Relaxed crystal structures

LiScCl4 (P2/m), relaxed in r2SCAN+rVV10:
{"group": "P2/m", "cell": {"a": 6.304, "b": 3.673, "c": 5.806, "beta": 88.65}, "sites": [["Li", "1a", 0, 0, 0], ["Sc", "1e", 0.5, 0.5, 0], ["Cl", "2m", 0.3381, 0, 0.2447], ["Cl", "2n", 0.1812, 0.5, 0.7706]]}

CuGaCl4 (P-42c), relaxed in r2SCAN+rVV10:
{"group": "P-42c", "cell": {"a": 5.274, "c": 10.17}, "sites": [["Cu", "2e", 0, 0, 0], ["Ga", "2b", 0.5, 0, 0.25], ["Cl", "8n", 0.2636, 0.2468, 0.1269]]}

InGaCl4 (Pnna), relaxed in r2SCAN+rVV10:
{"group": "Pnna", "cell": {"a": 7.455, "b": 9.569, "c": 9.566}, "sites": [["In", "4d", 0.6751, 0.25, 0.25], ["Ga", "4c", 0.25, 0, 0.1865], ["Cl", "8e", 0.3361, 0.175, 0.0552], ["Cl", "8e", 0.0199, 0.0508, 0.3189]]}

KBrCl4 (I4/mcm), relaxed in r2SCAN+rVV10:
{"group": "I4/mcm", "cell": {"a": 7.329, "c": 12.899}, "sites": [["K", "4a", 0, 0, 0.25], ["Br", "4d", 0, 0.5, 0], ["Cl", "16l", 0.1653, 0.6653, 0.1292]]}

CsBrCl4 (I4/mcm), relaxed in r2SCAN+rVV10:
{"group": "I4/mcm", "cell": {"a": 7.722, "c": 14.092}, "sites": [["Cs", "4a", 0, 0, 0.25], ["Br", "4d", 0, 0.5, 0], ["Cl", "16l", 0.1561, 0.6561, 0.1185]]}

CsBrCl4 (P21/c), relaxed in r2SCAN+rVV10:
{"group": "P2_1/c", "cell": {"a": 7.406, "b": 5.974, "c": 10.337, "beta": 124.38}, "sites": [["Cs", "2d", 0.5, 0.5, 0], ["Br", "2a", 0, 0, 0], ["Cl", "4e", 0.3851, 0.9942, 0.117], ["Cl", "4e", 0.0507, 0.3039, 0.1698]]}

CsBrCl4 (P-1), relaxed in r2SCAN:
{"group": "P-1", "cell": {"a": 7.233, "b": 6.965, "c": 8.262, "alpha": 99.1, "beta": 79.96, "gamma": 100.48}, "sites": [["Cs", "2i", 0.7839, 0.8074, 0.2187], ["Br", "2i", 0.469, 0.2341, 0.2097], ["Cl", "2i", 0.8117, 0.2904, 0.0744], ["Cl", "2i", 0.1603, 0.1942, 0.3483], ["Cl", "2i", 0.6636, 0.2774, 0.5293], ["Cl", "2i", 0.7368, 0.2969, 0.7643]]}

CsBrCl4 (P-1), relaxed in r2SCAN+rVV10:
{"group": "P-1", "cell": {"a": 7.142, "b": 6.755, "c": 8.057, "alpha": 98.59, "beta": 79.26, "gamma": 100.99}, "sites": [["Cs", "2i", 0.7698, 0.7962, 0.2229], ["Br", "2i", 0.4615, 0.2301, 0.2016], ["Cl", "2i", 0.8158, 0.2833, 0.0681], ["Cl", "2i", 0.1481, 0.193, 0.3422], ["Cl", "2i", 0.6784, 0.2835, 0.5161], ["Cl", "2i", 0.7501, 0.2991, 0.7581]]}

KBrCl4 (P-1), relaxed in r2SCAN:
{"group": "P-1", "cell": {"a": 6.781, "b": 6.965, "c": 8.376, "alpha": 100.51, "beta": 76.14, "gamma": 96.29}, "sites": [["K", "2i", 0.8341, 0.885, 0.2491], ["Br", "2i", 0.4852, 0.232, 0.2399], ["Cl", "2i", 0.8448, 0.2762, 0.0836], ["Cl", "2i", 0.1521, 0.2086, 0.3965], ["Cl", "2i", 0.6284, 0.2662, 0.5638], ["Cl", "2i", 0.7182, 0.2896, 0.7865]]}

CsBrCl4 (P63/mmc), relaxed in r2SCAN:
{"group": "P6_3/mmc", "cell": {"a": 6.147, "c": 12.818}, "sites": [["Cs", "2a", 0, 0, 0], ["Br", "2c", "1/3", "2/3", 0.25], ["Cl", "4f", "1/3", "2/3", 0.0622], ["Cl", "4f", "1/3", "2/3", 0.6711]]}

CsBrCl4 (C2/m), relaxed in r2SCAN:
{"group": "C2/m", "cell": {"a": 9.335, "b": 6.932, "c": 7.579, "beta": 124.57}, "sites": [["Cs", "2c", 0, 0, 0.5], ["Br", "2a", 0, 0, 0], ["Cl", "4i", 0.2866, 0, 0.3279], ["Cl", "4i", 0.4457, 0, 0.0856]]}

CsBrCl4 (C2/m), relaxed in r2SCAN+rVV10:
{"group": "C2/m", "cell": {"a": 9.232, "b": 6.744, "c": 7.448, "beta": 124.67}, "sites": [["Cs", "2c", 0, 0, 0.5], ["Br", "2a", 0, 0, 0], ["Cl", "4i", 0.2889, 0, 0.334], ["Cl", "4i", 0.4448, 0, 0.0868]]}

RbBrCl4 (C2/m), relaxed in r2SCAN+rVV10:
{"group": "C2/m", "cell": {"a": 9.171, "b": 6.646, "c": 7.171, "beta": 123.48}, "sites": [["Rb", "2c", 0, 0, 0.5], ["Br", "2a", 0, 0, 0], ["Cl", "4i", 0.283, 0, 0.3445], ["Cl", "4i", 0.4378, 0, 0.0823]]}

SbCl4F (I-4), relaxed in r2SCAN+rVV10:
{"group": "I-4", "cell": {"a": 12.774, "c": 7.78}, "sites": [["Sb", "8g", 0.2246, 0.0485, 0.0315], ["F", "8g", 0.0798, 0.1226, -0.0099], ["Cl", "8g", 0.3687, 0.9418, 0.0714], ["Cl", "8g", 0.2998, 0.2122, 1.0473], ["Cl", "8g", 0.1697, 0.0418, 0.3155], ["Cl", "8g", 0.2303, 0.0374, 0.735]]}

CsBrCl4 (P-1), relaxed in r2SCAN:
{"group": "P-1", "cell": {"a": 7.61, "b": 6.993, "c": 8.062, "alpha": 100.75, "beta": 107.38, "gamma": 82.27}, "sites": [["Cs", "2i", 0.2307, 0.2181, 0.2877], ["Br", "2i", 0.7289, 0.2554, 0.3181], ["Cl", "2i", 0.087, 0.2702, 0.7728], ["Cl", "2i", 0.3684, 0.2561, 0.8772], ["Cl", "2i", 0.6804, 0.2794, 0.607], ["Cl", "2i", 0.7679, 0.2223, 0.0316]]}

CsBrCl4 (P-1), relaxed in r2SCAN+rVV10:
{"group": "P-1", "cell": {"a": 7.506, "b": 6.826, "c": 7.869, "alpha": 102.47, "beta": 107.35, "gamma": 81.58}, "sites": [["Cs", "2i", 0.2229, 0.2156, 0.3086], ["Br", "2i", 0.7226, 0.2567, 0.3283], ["Cl", "2i", 0.0795, 0.277, 0.7834], ["Cl", "2i", 0.3656, 0.259, 0.8861], ["Cl", "2i", 0.6698, 0.2911, 0.6239], ["Cl", "2i", 0.766, 0.2144, 0.0354]]}
